Relaxed structures: LuCdAlC2

In LuCdAlC2, every Cd atom was replaced by Mg, Zn, Sn or Hg. Each began in the structure of LuCdAlC2, and the atoms and the lattice relaxed within its symmetry.

LuCdAlC2 (P-4m2), unstable to distortion according to a learned potential, relaxed in PBE (VASP):
{"group": "P-4m2", "cell": {"a": 3.768, "c": 5.727}, "sites": [["Al", "1c", 0.5, 0.5, 0.5], ["C", "2g", 0, 0.5, 0.267], ["Cd", "1d", 0, 0, 0.5], ["Lu", "1a", 0, 0, 0]]}

LuMgAlC2 (P-4m2), held on the lattice of LuCdAlC2, relaxed in PBE (VASP):
{"group": "P-4m2", "cell": {"a": 3.768, "c": 5.726}, "sites": [["Al", "1c", 0.5, 0.5, 0.5], ["C", "2g", 0, 0.5, 0.2881], ["Lu", "1a", 0, 0, 0], ["Mg", "1d", 0, 0, 0.5]]}
